Relaxed structures: Fm-3m HfO2(111) on C2/c LuNbO4(22-1)

4 cells of HfO2(111) on 1 of LuNbO4(22-1), with [1-21] along [1-10]; the film is strained by +4.9% and +3.0% in the plane and −4.1% along its normal. The learned potential PET-MAD placed the film on the substrate, for up to three pairs of terminations. DFT then relaxed up to 6 Å on each side of the interface, with the rest of the substrate held and the rest of the film rigid, and the same atoms of each slab alone.

The strained slab of Fm-3m HfO2(111) alone (28 Hf and 56 O atoms), relaxed in r2SCAN+rVV10:
84
Lattice="6.385 0 0 -0.1143 7.4363 0 0 0 32" pbc="T T F"
O 2.407 3.2 6.806
O 2.351 6.917 6.804
O 6.046 0.882 7.134
O 5.989 4.6 7.135
Hf 0.623 2.727 7.632
Hf 0.567 6.446 7.632
Hf 3.804 0.714 7.806
Hf 3.747 4.432 7.807
O 4.564 2.658 8.325
O 4.506 6.376 8.325
O 1.937 1.252 8.57
O 1.881 4.973 8.572
O 0.416 2.972 9.646
O 0.357 6.692 9.645
O 4.014 0.802 9.952
O 3.957 4.519 9.952
Hf 4.902 2.66 10.487
Hf 4.845 6.378 10.487
Hf 1.721 0.801 10.552
Hf 1.665 4.519 10.553
O 2.647 2.721 11.129
O 2.589 6.439 11.129
O 6.121 1.012 11.245
O 6.064 4.73 11.244
O 1.762 0.89 12.669
O 4.926 2.749 12.669
O 1.705 4.608 12.669
O 4.869 6.467 12.669
Hf 6.016 0.89 13.329
Hf 2.795 2.749 13.329
Hf 5.959 4.608 13.329
Hf 2.738 6.467 13.329
O 3.888 0.894 13.989
O 0.667 2.753 13.989
O 3.831 4.612 13.989
O 0.61 6.471 13.989
O 6.019 0.89 15.459
O 2.798 2.749 15.459
O 5.962 4.608 15.459
O 2.74 6.467 15.459
Hf 3.888 0.89 16.119
Hf 0.667 2.749 16.119
Hf 3.831 4.608 16.119
Hf 0.61 6.467 16.119
O 1.76 0.894 16.779
O 4.924 2.753 16.779
O 1.703 4.612 16.779
O 4.866 6.471 16.779
O 3.89 0.89 18.248
O 0.669 2.749 18.248
O 3.833 4.608 18.248
O 0.612 6.467 18.248
Hf 1.76 0.89 18.909
Hf 4.923 2.749 18.909
Hf 1.702 4.608 18.909
Hf 4.866 6.467 18.909
O 6.016 0.894 19.568
O 2.795 2.753 19.568
O 5.959 4.612 19.568
O 2.738 6.471 19.568
O 1.769 0.879 21.05
O 4.933 2.738 21.05
O 1.712 4.597 21.05
O 4.876 6.456 21.05
Hf 6.027 0.871 21.713
Hf 2.805 2.73 21.713
Hf 5.969 4.59 21.713
Hf 2.748 6.449 21.713
O 3.898 0.878 22.397
O 0.677 2.737 22.397
O 3.841 4.596 22.397
O 0.62 6.455 22.397
O 6.049 0.832 23.8
O 2.828 2.691 23.8
O 5.992 4.55 23.8
O 2.771 6.409 23.8
Hf 3.856 0.962 24.478
Hf 0.635 2.821 24.478
Hf 3.799 4.68 24.478
Hf 0.578 6.539 24.478
O 1.823 0.782 25.213
O 4.987 2.641 25.213
O 1.766 4.5 25.213
O 4.93 6.359 25.213
